Relaxed structures: Cmc21 BaZnF4(010) on I-42d CuGaSe2(101)

3 cells of BaZnF4(010) on 2 of CuGaSe2(101), with [001] along [010]; the film is strained by −2.1% and −3.0% in the plane and +2.8% along its normal. The learned potential PET-MAD placed the film on the substrate, for up to three pairs of terminations. DFT then relaxed up to 6 Å on each side of the interface, with the rest of the substrate held and the rest of the film rigid, and the same atoms of each slab alone.

The interface (18 Ba, 20 Cu, 72 F, 20 Ga, 40 Se and 18 Zn atoms), relaxed in r2SCAN+rVV10:
188
Lattice="5.5943 0 0 0 12.3769 0 0 0 60.48" pbc="T T F"
Se 4.212 5.305 6.941
Se 1.415 11.493 6.941
Se 1.314 2.914 7.952
Se 4.111 9.103 7.952
Ga 2.404 0.838 8.129
Ga 5.201 7.027 8.129
Ga 2.785 4.657 8.726
Ga 5.582 10.845 8.726
Se 4.281 0.423 9.505
Se 1.484 6.612 9.505
Cu 0.112 2.336 9.946
Cu 2.91 8.524 9.946
Se 4.198 4.105 10.643
Se 1.401 10.294 10.643
Cu 5.562 5.978 11.258
Cu 2.765 12.167 11.258
Se 1.393 1.666 11.877
Se 4.191 7.855 11.877
Ga 2.797 3.527 12.518
Ga 0 9.715 12.518
Se 1.377 5.39 13.141
Se 4.174 11.579 13.141
Ga 0 1.065 13.765
Ga 2.797 7.253 13.765
Se 4.196 2.938 14.408
Se 1.399 9.126 14.408
Cu 0 4.791 15.013
Cu 2.797 10.98 15.013
Se 1.42 0.466 15.636
Se 4.217 6.654 15.636
Cu 2.797 2.329 16.26
Cu 0 8.518 16.26
Se 1.399 4.183 16.865
Se 4.196 10.371 16.865
Ga 2.797 6.055 17.508
Ga 0 12.244 17.508
Se 4.174 1.73 18.132
Se 1.377 7.919 18.132
Ga 0 3.593 18.755
Ga 2.797 9.782 18.755
Se 4.196 5.466 19.398
Se 1.399 11.655 19.398
Cu 2.797 1.131 20.003
Cu 0 7.32 20.003
Se 1.42 2.994 20.627
Se 4.217 9.183 20.627
Cu 2.797 4.858 21.251
Cu 0 11.046 21.251
Se 4.196 0.523 21.855
Se 1.399 6.711 21.855
Ga 0 2.396 22.498
Ga 2.797 8.584 22.498
Se 4.174 4.259 23.122
Se 1.377 10.447 23.122
Ga 0 6.122 23.746
Ga 2.797 12.31 23.746
Se 1.399 1.806 24.389
Se 4.196 7.995 24.389
Cu 2.797 3.66 24.993
Cu 0 9.848 24.993
Se 1.42 5.523 25.617
Se 4.217 11.711 25.617
Cu 2.802 7.371 26.23
Cu 5.591 1.199 26.251
Se 1.443 9.253 26.787
Se 4.176 3.041 26.871
Ga 0.019 4.876 27.498
Ga 2.808 11.118 27.498
Se 4.245 6.802 28.041
Se 1.404 0.635 28.112
Ga 0.116 8.647 28.713
Ga 2.878 2.457 28.855
Se 4.341 10.592 29.325
Se 1.439 4.383 29.427
Cu 2.524 6.579 29.563
Cu 5.303 0.441 29.696
Cu 2.826 9.189 30.214
Cu 5.432 3.333 30.695
Se 1.069 7.94 30.759
Se 3.823 1.737 30.907
F 5.442 3.798 32.948
F 5.404 11.833 32.988
F 5.357 7.679 33.218
F 2.602 3.713 33.399
F 2.593 11.836 33.402
F 2.576 7.757 33.522
Ba 1.222 1.567 33.713
Ba 1.162 9.822 33.958
Ba 1.229 5.715 34.149
F 4.144 1.595 34.519
Zn 4.17 3.638 34.511
Zn 4.165 11.907 34.52
Zn 4.123 7.769 34.656
F 4.129 9.852 34.83
F 4.15 5.669 34.906
F 0.351 3.511 35.539
F 0.37 11.986 35.543
F 0.312 7.815 35.685
F 3.179 3.569 36.295
F 3.209 11.981 36.303
F 3.172 7.762 36.378
F 1.367 5.675 37.04
F 1.4 9.875 37.076
F 1.365 1.578 37.208
Zn 1.392 3.605 37.242
Zn 1.4 11.925 37.236
Zn 1.397 7.793 37.293
Ba 4.022 1.583 38.112
Ba 4.017 5.696 38.086
Ba 4.028 9.856 38.078
F 5.501 3.654 38.503
F 5.501 7.78 38.503
F 5.501 11.906 38.503
F 2.557 3.64 38.879
F 2.557 7.766 38.879
F 2.557 11.892 38.879
F 5.353 1.573 40.371
F 5.353 5.698 40.371
F 5.353 9.824 40.371
F 2.702 1.592 40.75
F 2.702 5.718 40.75
F 2.702 9.844 40.75
Ba 1.216 3.645 41.144
Ba 1.216 7.771 41.144
Ba 1.216 11.897 41.144
Zn 4.19 1.574 42.008
Zn 4.19 5.7 42.008
Zn 4.19 9.826 42.008
F 4.188 3.641 42.152
F 4.188 7.766 42.152
F 4.188 11.892 42.152
F 0.437 1.577 42.876
F 0.437 5.702 42.876
F 0.437 9.828 42.876
F 3.234 1.571 43.736
F 3.234 5.697 43.736
F 3.234 9.823 43.736
F 1.389 3.641 44.46
F 1.389 7.767 44.46
F 1.389 11.892 44.46
Zn 1.392 1.577 44.605
Zn 1.392 5.702 44.605
Zn 1.392 9.828 44.605
Ba 4.013 3.647 45.467
Ba 4.013 7.773 45.467
Ba 4.013 11.899 45.467
F 5.501 1.592 45.864
F 5.501 5.717 45.864
F 5.501 9.843 45.864
F 2.557 1.578 46.241
F 2.557 5.703 46.241
F 2.557 9.829 46.241
F 5.353 3.636 47.733
F 5.353 7.761 47.733
F 5.353 11.887 47.733
F 2.702 3.655 48.112
F 2.702 7.781 48.112
F 2.702 11.906 48.112
Ba 1.216 1.583 48.506
Ba 1.216 5.708 48.506
Ba 1.216 9.834 48.506
Zn 4.193 3.645 49.351
Zn 4.193 7.771 49.351
Zn 4.193 11.897 49.351
F 4.178 1.583 49.532
F 4.178 5.709 49.532
F 4.178 9.835 49.532
F 0.382 3.647 50.288
F 0.382 7.772 50.288
F 0.382 11.898 50.288
F 3.109 3.643 50.995
F 3.109 7.769 50.995
F 3.109 11.894 50.995
F 1.314 1.584 51.844
F 1.314 5.71 51.844
F 1.314 9.835 51.844
Zn 1.333 3.646 52.068
Zn 1.333 7.772 52.068
Zn 1.333 11.898 52.068
Ba 3.972 1.583 52.625
Ba 3.972 5.709 52.625
Ba 3.972 9.834 52.625
F 5.362 3.645 53.191
F 5.362 7.771 53.191
F 5.362 11.897 53.191
F 2.606 3.646 53.551
F 2.606 7.772 53.551
F 2.606 11.898 53.551

The strained slab of Cmc21 BaZnF4(010) alone (18 Ba, 72 F and 18 Zn atoms), relaxed in r2SCAN+rVV10:
108
Lattice="5.5943 0 0 0 12.3769 0 0 0 33.6" pbc="T T F"
F 5.425 3.663 6.57
F 5.426 7.784 6.57
F 5.425 11.911 6.568
F 2.577 3.661 6.922
F 2.577 7.785 6.922
F 2.577 11.911 6.921
Ba 1.193 1.597 7.494
Ba 1.195 5.723 7.505
Ba 1.194 9.848 7.498
Zn 4.146 3.66 8.037
Zn 4.146 7.786 8.037
Zn 4.146 11.912 8.036
F 4.121 1.597 8.257
F 4.122 5.723 8.262
F 4.121 9.849 8.257
F 0.314 3.656 9.123
F 0.313 7.788 9.124
F 0.315 11.912 9.121
F 3.181 3.661 9.81
F 3.179 7.787 9.81
F 3.182 11.912 9.81
F 1.388 1.597 10.58
F 1.387 5.723 10.575
F 1.387 9.849 10.579
Zn 1.405 3.659 10.76
Zn 1.405 7.786 10.761
Zn 1.405 11.912 10.76
Ba 4.034 1.598 11.567
Ba 4.034 5.724 11.566
Ba 4.034 9.85 11.568
F 5.507 3.666 11.998
F 5.507 7.792 11.998
F 5.507 11.917 11.998
F 2.563 3.652 12.374
F 2.563 7.778 12.374
F 2.563 11.903 12.374
F 5.359 1.584 13.866
F 5.359 5.71 13.866
F 5.359 9.836 13.866
F 2.708 1.604 14.245
F 2.708 5.729 14.245
F 2.708 9.855 14.245
Ba 1.222 3.657 14.639
Ba 1.222 7.783 14.639
Ba 1.222 11.908 14.639
Zn 4.196 1.586 15.503
Zn 4.196 5.712 15.503
Zn 4.196 9.837 15.503
F 4.194 3.652 15.648
F 4.194 7.778 15.648
F 4.194 11.903 15.648
F 0.443 1.588 16.371
F 0.443 5.714 16.371
F 0.443 9.84 16.371
F 3.24 1.583 17.231
F 3.24 5.709 17.231
F 3.24 9.834 17.231
F 1.395 3.653 17.956
F 1.395 7.778 17.956
F 1.395 11.904 17.956
Zn 1.399 1.588 18.1
Zn 1.399 5.714 18.1
Zn 1.399 9.84 18.1
Ba 4.019 3.659 18.962
Ba 4.019 7.785 18.962
Ba 4.019 11.91 18.962
F 5.507 1.603 19.36
F 5.507 5.729 19.36
F 5.507 9.854 19.36
F 2.563 1.589 19.736
F 2.563 5.715 19.736
F 2.563 9.841 19.736
F 5.359 3.647 21.228
F 5.359 7.773 21.228
F 5.359 11.899 21.228
F 2.708 3.667 21.607
F 2.708 7.792 21.607
F 2.708 11.918 21.607
Ba 1.222 1.594 22.001
Ba 1.222 5.72 22.001
Ba 1.222 9.846 22.001
Zn 4.199 3.657 22.846
Zn 4.199 7.783 22.846
Zn 4.199 11.908 22.846
F 4.185 1.595 23.028
F 4.185 5.721 23.028
F 4.185 9.846 23.028
F 0.389 3.658 23.783
F 0.389 7.784 23.783
F 0.389 11.909 23.783
F 3.115 3.655 24.491
F 3.115 7.78 24.491
F 3.115 11.906 24.491
F 1.32 1.596 25.34
F 1.32 5.721 25.34
F 1.32 9.847 25.34
Zn 1.339 3.658 25.564
Zn 1.339 7.784 25.564
Zn 1.339 11.909 25.564
Ba 3.978 1.595 26.12
Ba 3.978 5.72 26.12
Ba 3.978 9.846 26.12
F 5.368 3.657 26.686
F 5.368 7.783 26.686
F 5.368 11.908 26.686
F 2.612 3.658 27.047
F 2.612 7.783 27.047
F 2.612 11.909 27.047

The interface (18 Ba, 20 Cu, 72 F, 20 Ga, 40 Se and 18 Zn atoms), relaxed in r2SCAN+rVV10:
188
Lattice="5.5943 0 0 0 12.3769 0 0 0 60.48" pbc="T T F"
Se 3.815 1.667 6.902
Se 1.018 7.855 6.902
Cu 5.514 0.382 7.592
Cu 2.717 6.571 7.592
Cu 5.272 2.949 8.187
Cu 2.475 9.137 8.187
Se 4.3 5.226 8.485
Se 1.503 11.415 8.485
Ga 2.882 1.01 8.993
Ga 0.085 7.199 8.993
Se 1.42 2.841 9.738
Se 4.217 9.029 9.738
Ga 2.802 4.752 10.335
Ga 0.004 10.941 10.335
Se 4.192 0.419 10.973
Se 1.395 6.607 10.973
Cu 5.589 2.265 11.577
Cu 2.792 8.454 11.577
Se 4.217 4.126 12.2
Se 1.42 10.314 12.2
Cu 0 5.989 12.824
Cu 2.797 12.177 12.824
Se 1.399 1.654 13.429
Se 4.196 7.842 13.429
Ga 2.797 3.527 14.072
Ga 0 9.715 14.072
Se 1.377 5.39 14.695
Se 4.174 11.579 14.695
Ga 0 1.065 15.319
Ga 2.797 7.253 15.319
Se 4.196 2.938 15.962
Se 1.399 9.126 15.962
Cu 0 4.791 16.567
Cu 2.797 10.98 16.567
Se 1.42 0.466 17.191
Se 4.217 6.654 17.191
Cu 2.797 2.329 17.814
Cu 0 8.518 17.814
Se 1.399 4.183 18.419
Se 4.196 10.371 18.419
Ga 2.797 6.055 19.062
Ga 0 12.244 19.062
Se 4.174 1.73 19.686
Se 1.377 7.919 19.686
Ga 0 3.593 20.309
Ga 2.797 9.782 20.309
Se 4.196 5.466 20.953
Se 1.399 11.655 20.953
Cu 2.797 1.131 21.557
Cu 0 7.32 21.557
Se 1.42 2.994 22.181
Se 4.217 9.183 22.181
Cu 2.797 4.858 22.805
Cu 0 11.046 22.805
Se 4.196 0.523 23.409
Se 1.399 6.711 23.409
Ga 0 2.396 24.052
Ga 2.797 8.584 24.052
Se 4.174 4.259 24.676
Se 1.377 10.447 24.676
Ga 0 6.122 25.3
Ga 2.797 12.31 25.3
Se 1.41 1.802 25.938
Se 4.183 7.976 25.965
Cu 2.779 3.684 26.567
Cu 0.017 9.817 26.569
Se 4.216 11.698 27.147
Se 1.404 5.552 27.186
Cu 0.102 1.092 27.831
Cu 2.902 7.322 27.922
Se 4.326 3.023 28.27
Se 1.453 9.212 28.392
Ga 2.791 11.19 29.04
Ga 5.577 4.987 29.091
Ga 2.446 2.58 29.598
Se 1.314 0.537 29.816
Ga 5.198 8.81 29.845
Se 4.109 6.724 29.913
Se 1.502 4.316 30.785
Se 4.165 10.615 30.876
F 5.376 0.961 33.009
F 5.442 8.911 33.014
F 5.404 5.095 33.16
F 2.578 0.905 33.378
F 2.584 9.05 33.445
F 2.576 4.999 33.548
Ba 1.163 11.179 33.642
Ba 1.168 2.927 34.021
Ba 1.24 7.045 34.194
Zn 4.142 0.847 34.526
Zn 4.17 9.117 34.534
F 4.12 11.165 34.515
Zn 4.153 4.997 34.623
F 4.128 2.91 34.824
F 4.163 7.078 34.937
F 0.361 0.735 35.553
F 0.349 9.281 35.571
F 0.298 4.939 35.694
F 3.205 0.801 36.306
F 3.19 9.178 36.316
F 3.164 4.991 36.364
F 1.385 2.885 37.073
F 1.36 7.082 37.054
Zn 1.397 0.829 37.243
Zn 1.4 4.968 37.298
Zn 1.397 9.162 37.254
F 1.383 11.184 37.255
Ba 4.026 2.908 38.077
Ba 4.022 7.066 38.077
Ba 4.03 11.179 38.106
F 5.502 0.868 38.509
F 5.502 4.994 38.509
F 5.502 9.12 38.509
F 2.558 0.854 38.885
F 2.558 4.98 38.885
F 2.558 9.105 38.885
F 5.354 2.912 40.377
F 5.354 7.038 40.377
F 5.354 11.164 40.377
F 2.704 2.932 40.756
F 2.704 7.057 40.756
F 2.704 11.183 40.756
Ba 1.217 0.859 41.15
Ba 1.217 4.985 41.15
Ba 1.217 9.111 41.15
Zn 4.191 2.914 42.014
Zn 4.191 7.04 42.014
Zn 4.191 11.165 42.014
F 4.189 0.854 42.159
F 4.189 4.98 42.159
F 4.189 9.106 42.159
F 0.438 2.916 42.882
F 0.438 7.042 42.882
F 0.438 11.168 42.882
F 3.235 2.911 43.742
F 3.235 7.037 43.742
F 3.235 11.162 43.742
F 1.391 0.855 44.467
F 1.391 4.981 44.467
F 1.391 9.106 44.467
Zn 1.394 2.916 44.611
Zn 1.394 7.042 44.611
Zn 1.394 11.168 44.611
Ba 4.014 0.861 45.473
Ba 4.014 4.987 45.473
Ba 4.014 9.112 45.473
F 5.502 2.931 45.871
F 5.502 7.057 45.871
F 5.502 11.182 45.871
F 2.558 2.917 46.247
F 2.558 7.043 46.247
F 2.558 11.168 46.247
F 5.354 0.849 47.739
F 5.354 4.975 47.739
F 5.354 9.101 47.739
F 2.704 0.869 48.118
F 2.704 4.995 48.118
F 2.704 9.12 48.118
Ba 1.217 2.922 48.512
Ba 1.217 7.048 48.512
Ba 1.217 11.173 48.512
Zn 4.194 0.859 49.358
Zn 4.194 4.985 49.358
Zn 4.194 9.111 49.358
F 4.18 2.923 49.539
F 4.18 7.049 49.539
F 4.18 11.174 49.539
F 0.384 0.86 50.294
F 0.384 4.986 50.294
F 0.384 9.112 50.294
F 3.11 0.857 51.002
F 3.11 4.983 51.002
F 3.11 9.108 51.002
F 1.316 2.924 51.851
F 1.316 7.049 51.851
F 1.316 11.175 51.851
Zn 1.334 0.86 52.075
Zn 1.334 4.986 52.075
Zn 1.334 9.111 52.075
Ba 3.973 2.923 52.632
Ba 3.973 7.048 52.632
Ba 3.973 11.174 52.632
F 5.363 0.859 53.197
F 5.363 4.985 53.197
F 5.363 9.11 53.197
F 2.607 0.86 53.558
F 2.607 4.986 53.558
F 2.607 9.111 53.558
